Relaxed structures from a DFT study of SiH adsorbed on Co/Si-terminated CoSi(100) precovered with 12.8 Si per nm²

They can include metastable forms and reference structures, such as a clean host or a free molecule. Learned potentials proposed many of the starting structures, and made any amorphous part.

A slab (Co48HSi64), relaxed in rev-vdW-DF2 with the first 48 atoms held:
113
Lattice="12.4992 0 0 -3.1248 9.3744 0 0 0 25" pbc="T T F"
Co 0 2.219 6
Co 6.25 2.219 6
Co 3.125 5.344 6
Co 9.374 5.344 6
Co 0 8.469 6
Co 6.25 8.469 6
Si 0.983 0 6.055
Si 7.232 0 6.055
Si 4.107 3.125 6.055
Si 10.357 3.125 6.055
Si 0.983 6.25 6.055
Si 7.232 6.25 6.055
Si 4.687 0.58 6.874
Si 10.937 0.58 6.874
Co 2.468 1.562 6.929
Co 8.718 1.562 6.929
Si 1.562 3.704 6.874
Si 7.812 3.704 6.874
Co -0.657 4.687 6.929
Co 5.593 4.687 6.929
Si -1.562 6.829 6.874
Si 4.687 6.829 6.874
Co 2.468 7.812 6.929
Co 8.718 7.812 6.929
Co 4.687 2.468 8.21
Co 10.937 2.468 8.21
Co 1.562 5.593 8.21
Co 7.812 5.593 8.21
Co -1.562 8.718 8.21
Co 4.687 8.718 8.21
Si 0.58 1.562 8.264
Si 6.829 1.562 8.264
Si 3.704 4.687 8.264
Si 9.954 4.687 8.264
Si 0.58 7.812 8.264
Si 6.829 7.812 8.264
Co 5.344 0 9.139
Co 11.594 0 9.139
Si 3.125 0.983 9.084
Si 9.374 0.983 9.084
Co 2.219 3.125 9.139
Co 8.469 3.125 9.139
Si 0 4.107 9.084
Si 6.25 4.107 9.084
Co -0.906 6.25 9.139
Co 5.344 6.25 9.139
Si 3.125 7.232 9.084
Si 9.374 7.232 9.084
Co 0.016 2.203 10.419
Co 6.241 2.231 10.439
Co 3.159 5.345 10.414
Co 9.366 5.328 10.428
Si 0.989 6.272 10.445
Co -0.011 8.484 10.426
Co 6.283 8.455 10.422
Si 7.237 0.014 10.469
Si 4.108 3.133 10.516
Si 10.362 3.121 10.471
Si 7.241 6.214 10.482
Si -2.142 9.372 10.504
Si 4.668 0.585 11.307
Si 10.97 0.562 11.296
Co 8.71 1.58 11.322
Si 1.584 3.709 11.271
Si 7.793 3.681 11.324
Co -0.657 4.69 11.291
Si -1.581 6.824 11.292
Si 4.702 6.825 11.287
Co 2.465 7.841 11.292
Co 2.461 1.57 11.389
Co 5.577 4.686 11.438
Co 8.73 7.791 11.381
Co 1.601 5.624 12.518
Co 10.992 2.468 12.598
Si 6.867 7.699 12.631
Co 4.755 8.719 12.571
Co 4.682 2.398 12.685
Co 7.815 5.484 12.674
Co -1.574 8.665 12.665
Si 6.851 1.55 12.793
Si 0.59 1.559 12.755
Si 9.989 4.648 12.773
Si 3.702 4.712 12.817
Si 0.594 7.816 12.766
Si 9.457 1.017 13.375
Si 0.079 4.114 13.387
Si 3.155 7.22 13.375
Co -0.87 6.203 13.458
Co 2.217 9.309 13.539
Si 3.097 0.908 13.62
Co 2.194 3.131 13.553
Si 9.413 7.097 13.642
Co 8.521 3.063 13.738
Si 6.251 4.035 13.675
Co 5.301 6.291 13.673
Co 8.465 9.351 13.707
Si 6.32 8.504 14.828
Si 7.991 5.566 15.03
Si -1.757 9.18 15.026
Si 4.852 2.674 15.05
Si -0.341 7.267 15.437
Si 8.258 1.284 15.481
Si 0.816 3.201 15.535
Si -0.822 5.013 15.527
Si 3.846 6.14 15.525
Si 2.01 7.93 15.497
Si 11.964 1.234 15.582
Si 5.968 0.714 15.673
Si 3.007 3.919 15.656
Si 9.599 3.951 15.681
Si 6.115 6.574 16.174
Si 10.005 1.969 16.875
H 10.074 1.85 18.369

A slab (Co48HSi64), relaxed in rev-vdW-DF2 with the first 48 atoms held:
113
Lattice="12.4992 0 0 -3.1248 9.3744 0 0 0 25" pbc="T T F"
Co 0 2.219 6
Co 6.25 2.219 6
Co 3.125 5.344 6
Co 9.374 5.344 6
Co 0 8.469 6
Co 6.25 8.469 6
Si 0.983 0 6.055
Si 7.232 0 6.055
Si 4.107 3.125 6.055
Si 10.357 3.125 6.055
Si 0.983 6.25 6.055
Si 7.232 6.25 6.055
Si 4.687 0.58 6.874
Si 10.937 0.58 6.874
Co 2.468 1.562 6.929
Co 8.718 1.562 6.929
Si 1.562 3.704 6.874
Si 7.812 3.704 6.874
Co -0.657 4.687 6.929
Co 5.593 4.687 6.929
Si -1.562 6.829 6.874
Si 4.687 6.829 6.874
Co 2.468 7.812 6.929
Co 8.718 7.812 6.929
Co 4.687 2.468 8.21
Co 10.937 2.468 8.21
Co 1.562 5.593 8.21
Co 7.812 5.593 8.21
Co -1.562 8.718 8.21
Co 4.687 8.718 8.21
Si 0.58 1.562 8.264
Si 6.829 1.562 8.264
Si 3.704 4.687 8.264
Si 9.954 4.687 8.264
Si 0.58 7.812 8.264
Si 6.829 7.812 8.264
Co 5.344 0 9.139
Co 11.594 0 9.139
Si 3.125 0.983 9.084
Si 9.374 0.983 9.084
Co 2.219 3.125 9.139
Co 8.469 3.125 9.139
Si 0 4.107 9.084
Si 6.25 4.107 9.084
Co -0.906 6.25 9.139
Co 5.344 6.25 9.139
Si 3.125 7.232 9.084
Si 9.374 7.232 9.084
Co 0 2.199 10.428
Co 6.257 2.241 10.413
Co 3.157 5.344 10.405
Co 9.363 5.34 10.425
Si 0.994 6.267 10.447
Co -0.006 8.481 10.418
Co 6.289 8.47 10.416
Si 7.244 0.022 10.458
Si 4.108 3.133 10.494
Si 10.361 3.099 10.488
Si 7.226 6.252 10.513
Si -2.15 9.364 10.515
Si 4.668 0.585 11.295
Si 10.968 0.553 11.327
Co 8.717 1.571 11.338
Si 1.585 3.699 11.276
Si 7.8 3.692 11.31
Co -0.631 4.672 11.293
Si -1.568 6.818 11.292
Si 4.706 6.824 11.285
Co 2.463 7.847 11.29
Co 2.448 1.563 11.382
Co 5.579 4.684 11.412
Co 8.704 7.784 11.429
Co 1.598 5.609 12.517
Co 4.722 8.713 12.532
Co 4.693 2.428 12.585
Si 10.007 4.688 12.643
Co -1.524 8.646 12.647
Co 10.967 2.439 12.679
Co 7.802 5.504 12.68
Si 0.599 1.55 12.769
Si 6.849 1.588 12.8
Si 3.697 4.677 12.807
Si 0.628 7.811 12.771
Si 6.849 7.762 12.862
Si 9.395 0.834 13.433
Si 0.089 4.063 13.443
Si 3.135 7.226 13.396
Co -0.825 6.165 13.464
Co 2.236 9.373 13.527
Si 3.172 0.955 13.636
Co 2.218 3.117 13.572
Co 8.541 3.122 13.592
Si 6.224 4.021 13.64
Co 5.287 6.25 13.577
Si 9.455 7.082 13.683
Co 8.537 9.302 13.676
Si 8.537 5.095 14.9
Si 10.369 3.09 14.99
Si -1.664 9.169 14.975
Si 6.139 0.996 15.446
Si -0.29 7.269 15.4
Si 3.255 4.018 15.467
Si 2.036 8.163 15.544
Si 8.511 1.578 15.594
Si -0.779 4.965 15.605
Si 3.739 6.362 15.581
Si 7.121 9.164 15.592
Si -0.3 1.169 15.73
Si 1.038 3.28 15.669
Si 6.007 6.942 15.665
Si 5.482 3.29 15.801
Si 6.927 5.01 16.648
H 7.513 5.058 18.028

A slab (Co48HSi64), relaxed in rev-vdW-DF2 with the first 48 atoms held:
113
Lattice="12.4992 0 0 -3.1248 9.3744 0 0 0 25" pbc="T T F"
Co 0 2.219 6
Co 6.25 2.219 6
Co 3.125 5.344 6
Co 9.374 5.344 6
Co 0 8.469 6
Co 6.25 8.469 6
Si 0.983 0 6.055
Si 7.232 0 6.055
Si 4.107 3.125 6.055
Si 10.357 3.125 6.055
Si 0.983 6.25 6.055
Si 7.232 6.25 6.055
Si 4.687 0.58 6.874
Si 10.937 0.58 6.874
Co 2.468 1.562 6.929
Co 8.718 1.562 6.929
Si 1.562 3.704 6.874
Si 7.812 3.704 6.874
Co -0.657 4.687 6.929
Co 5.593 4.687 6.929
Si -1.562 6.829 6.874
Si 4.687 6.829 6.874
Co 2.468 7.812 6.929
Co 8.718 7.812 6.929
Co 4.687 2.468 8.21
Co 10.937 2.468 8.21
Co 1.562 5.593 8.21
Co 7.812 5.593 8.21
Co -1.562 8.718 8.21
Co 4.687 8.718 8.21
Si 0.58 1.562 8.264
Si 6.829 1.562 8.264
Si 3.704 4.687 8.264
Si 9.954 4.687 8.264
Si 0.58 7.812 8.264
Si 6.829 7.812 8.264
Co 5.344 0 9.139
Co 11.594 0 9.139
Si 3.125 0.983 9.084
Si 9.374 0.983 9.084
Co 2.219 3.125 9.139
Co 8.469 3.125 9.139
Si 0 4.107 9.084
Si 6.25 4.107 9.084
Co -0.906 6.25 9.139
Co 5.344 6.25 9.139
Si 3.125 7.232 9.084
Si 9.374 7.232 9.084
Co 0.034 2.22 10.414
Co 6.241 2.204 10.429
Si 10.363 3.147 10.445
Co 3.158 5.33 10.421
Co 9.363 5.359 10.426
Co -0.009 8.48 10.439
Co 6.266 8.453 10.419
Si 0.983 0.008 10.516
Si 4.116 3.089 10.482
Si 7.233 6.247 10.504
Si 0.988 6.264 10.47
Si 4.113 9.371 10.471
Si 4.668 0.557 11.325
Si 10.959 0.584 11.272
Co 8.717 1.565 11.291
Si 1.577 3.7 11.287
Si 7.794 3.699 11.292
Co -0.66 4.716 11.292
Si -1.581 6.835 11.306
Si 4.72 6.812 11.296
Co 2.46 7.83 11.322
Co 2.452 1.562 11.439
Co 5.606 4.667 11.38
Co 8.711 7.82 11.389
Co 10.976 2.499 12.518
Si 3.744 4.575 12.63
Co 1.631 5.593 12.572
Co 4.743 8.718 12.598
Co 4.69 2.36 12.675
Co 7.8 5.541 12.665
Co -1.567 8.648 12.684
Si 6.865 1.524 12.774
Si 0.577 1.587 12.817
Si 9.968 4.691 12.766
Si 0.601 7.799 12.793
Si 6.84 7.809 12.754
Si 9.454 0.989 13.387
Si 0.03 4.095 13.374
Si 3.209 7.269 13.376
Co 8.505 3.079 13.458
Co -0.909 6.185 13.539
Co 11.569 0.005 13.554
Si 6.289 3.972 13.642
Si 9.347 7.158 13.62
Si 3.126 0.91 13.676
Co 2.176 3.167 13.673
Co 5.339 6.226 13.705
Co 2.27 9.313 13.736
Si 3.183 5.378 14.822
Si 4.864 2.441 15.031
Si 7.616 6.054 15.025
Si -1.402 8.924 15.05
Si 9.032 4.142 15.438
Si 10.19 0.075 15.535
Si 8.553 1.887 15.528
Si 0.72 3.016 15.524
Si -1.116 4.806 15.497
Si 2.005 7.535 15.48
Si 5.712 7.483 15.581
Si -0.12 0.796 15.657
Si 6.474 0.826 15.677
Si -0.284 6.965 15.673
Si 2.989 3.453 16.175
Si 3.752 8.219 16.873
H 3.823 8.101 18.366

A slab (Co48HSi64), relaxed in rev-vdW-DF2 with the first 48 atoms held:
113
Lattice="12.4992 0 0 -3.1248 9.3744 0 0 0 25" pbc="T T F"
Co 0 2.219 6
Co 6.25 2.219 6
Co 3.125 5.344 6
Co 9.374 5.344 6
Co 0 8.469 6
Co 6.25 8.469 6
Si 0.983 0 6.055
Si 7.232 0 6.055
Si 4.107 3.125 6.055
Si 10.357 3.125 6.055
Si 0.983 6.25 6.055
Si 7.232 6.25 6.055
Si 4.687 0.58 6.874
Si 10.937 0.58 6.874
Co 2.468 1.562 6.929
Co 8.718 1.562 6.929
Si 1.562 3.704 6.874
Si 7.812 3.704 6.874
Co -0.657 4.687 6.929
Co 5.593 4.687 6.929
Si -1.562 6.829 6.874
Si 4.687 6.829 6.874
Co 2.468 7.812 6.929
Co 8.718 7.812 6.929
Co 4.687 2.468 8.21
Co 10.937 2.468 8.21
Co 1.562 5.593 8.21
Co 7.812 5.593 8.21
Co -1.562 8.718 8.21
Co 4.687 8.718 8.21
Si 0.58 1.562 8.264
Si 6.829 1.562 8.264
Si 3.704 4.687 8.264
Si 9.954 4.687 8.264
Si 0.58 7.812 8.264
Si 6.829 7.812 8.264
Co 5.344 0 9.139
Co 11.594 0 9.139
Si 3.125 0.983 9.084
Si 9.374 0.983 9.084
Co 2.219 3.125 9.139
Co 8.469 3.125 9.139
Si 0 4.107 9.084
Si 6.25 4.107 9.084
Co -0.906 6.25 9.139
Co 5.344 6.25 9.139
Si 3.125 7.232 9.084
Si 9.374 7.232 9.084
Co 0.039 2.223 10.415
Co 6.239 2.228 10.429
Co 3.148 5.333 10.417
Co 9.372 5.356 10.427
Co 0.002 8.489 10.419
Co 6.268 8.459 10.402
Si 0.987 0.008 10.517
Si 7.232 0.004 10.456
Si 4.097 3.111 10.53
Si 10.372 3.144 10.458
Si 7.232 6.238 10.505
Si 0.985 6.26 10.463
Si 4.676 0.556 11.32
Si 10.964 0.57 11.263
Co 8.725 1.566 11.285
Si 1.585 3.695 11.314
Si 7.811 3.685 11.304
Co -0.656 4.717 11.316
Si -1.571 6.827 11.32
Si 4.705 6.807 11.282
Co 2.455 7.809 11.307
Co 5.589 4.67 11.403
Co 8.714 7.786 11.382
Co 2.444 1.567 11.46
Co 10.983 2.474 12.533
Co 4.714 8.704 12.529
Co 1.599 5.602 12.555
Co -1.555 8.669 12.627
Co 4.694 2.356 12.681
Co 7.848 5.511 12.662
Si 6.878 1.523 12.768
Si 3.706 4.654 12.809
Si 10.014 4.678 12.793
Si 0.599 7.821 12.825
Si 6.824 7.779 12.77
Si 0.584 1.552 12.857
Si 9.436 0.899 13.37
Si 0.059 4.094 13.434
Si 3.189 7.146 13.4
Co 8.568 3.017 13.499
Co 2.319 9.261 13.537
Co 8.425 9.308 13.479
Si 6.353 4.037 13.587
Co -0.854 6.222 13.593
Co 5.333 6.226 13.569
Si 3.151 0.864 13.704
Co 2.197 3.147 13.72
Si 9.442 7.187 13.665
Si 5.049 2.731 15.001
Si 8.011 5.852 15.035
Si -0.056 0.71 15.379
Si 8.468 1.72 15.522
Si 9.287 3.941 15.535
Si -0.142 7.245 15.535
Si 7.091 9.336 15.55
Si 6.219 0.774 15.555
Si 0.635 2.96 15.609
Si -0.944 4.902 15.607
Si 4.02 6.196 15.594
Si 6.168 7.123 15.616
Si 2.216 7.941 15.562
Si 3.238 3.905 15.767
Si 2.216 0.207 15.852
Si 2.305 2.303 17.186
H 2.087 2.365 18.672

A slab (Co48Si63), relaxed in rev-vdW-DF2 with the first 48 atoms held:
111
Lattice="12.4992 0 0 -3.1248 9.3744 0 0 0 25" pbc="T T F"
Co 0 2.219 6
Co 6.25 2.219 6
Co 3.125 5.344 6
Co 9.374 5.344 6
Co 0 8.469 6
Co 6.25 8.469 6
Si 0.983 0 6.055
Si 7.232 0 6.055
Si 4.107 3.125 6.055
Si 10.357 3.125 6.055
Si 0.983 6.25 6.055
Si 7.232 6.25 6.055
Si 4.687 0.58 6.874
Si 10.937 0.58 6.874
Co 2.468 1.562 6.929
Co 8.718 1.562 6.929
Si 1.562 3.704 6.874
Si 7.812 3.704 6.874
Co -0.657 4.687 6.929
Co 5.593 4.687 6.929
Si -1.562 6.829 6.874
Si 4.687 6.829 6.874
Co 2.468 7.812 6.929
Co 8.718 7.812 6.929
Co 4.687 2.468 8.21
Co 10.937 2.468 8.21
Co 1.562 5.593 8.21
Co 7.812 5.593 8.21
Co -1.562 8.718 8.21
Co 4.687 8.718 8.21
Si 0.58 1.562 8.264
Si 6.829 1.562 8.264
Si 3.704 4.687 8.264
Si 9.954 4.687 8.264
Si 0.58 7.812 8.264
Si 6.829 7.812 8.264
Co 5.344 0 9.139
Co 11.594 0 9.139
Si 3.125 0.983 9.084
Si 9.374 0.983 9.084
Co 2.219 3.125 9.139
Co 8.469 3.125 9.139
Si 0 4.107 9.084
Si 6.25 4.107 9.084
Co -0.906 6.25 9.139
Co 5.344 6.25 9.139
Si 3.125 7.232 9.084
Si 9.374 7.232 9.084
Co 0.001 2.202 10.435
Co 6.239 2.228 10.432
Co 3.151 5.332 10.402
Co 9.37 5.346 10.424
Si 0.99 6.26 10.448
Co -0.009 8.481 10.427
Co 6.294 8.474 10.41
Si 7.245 0.02 10.456
Si 4.101 3.112 10.508
Si 10.359 3.112 10.496
Si 7.233 6.262 10.48
Si -2.15 9.369 10.523
Si 4.682 0.561 11.307
Si 10.962 0.592 11.318
Co 8.72 1.581 11.33
Si 1.577 3.692 11.277
Si 7.787 3.687 11.313
Co -0.647 4.677 11.309
Si -1.563 6.819 11.303
Si 4.712 6.821 11.259
Co 2.475 7.822 11.288
Co 2.453 1.555 11.412
Co 5.574 4.673 11.392
Co 8.713 7.809 11.403
Co 1.602 5.598 12.522
Co 4.725 8.705 12.527
Co 7.784 5.534 12.603
Co 4.686 2.37 12.671
Co 10.919 2.495 12.722
Si 9.972 4.727 12.688
Co -1.545 8.629 12.678
Si 0.582 1.555 12.802
Si 6.869 1.566 12.788
Si 3.692 4.67 12.775
Si 0.624 7.792 12.759
Si 6.844 7.788 12.808
Si 9.393 0.851 13.421
Si 0.085 4.067 13.429
Si 3.183 7.156 13.381
Co -0.812 6.158 13.515
Co 5.316 6.215 13.524
Co 2.3 9.274 13.524
Si 3.183 0.9 13.638
Co 2.208 3.119 13.569
Si 6.223 4.052 13.639
Co 8.497 9.333 13.595
Co 8.425 3.225 13.683
Si 9.444 7.127 13.654
Si 8.308 5.366 14.924
Si 4.918 2.661 15.043
Si 10.238 3.214 15.018
Si -1.387 9.06 15.057
Si 6.211 0.769 15.542
Si 6.351 6.748 15.518
Si -0.069 7.161 15.472
Si 2.233 7.953 15.548
Si 7.186 9.118 15.54
Si 8.539 1.537 15.576
Si 0.952 3.144 15.595
Si 3.118 3.977 15.635
Si -0.747 4.919 15.634
Si 4.032 6.212 15.562
Si -0.132 0.923 15.688
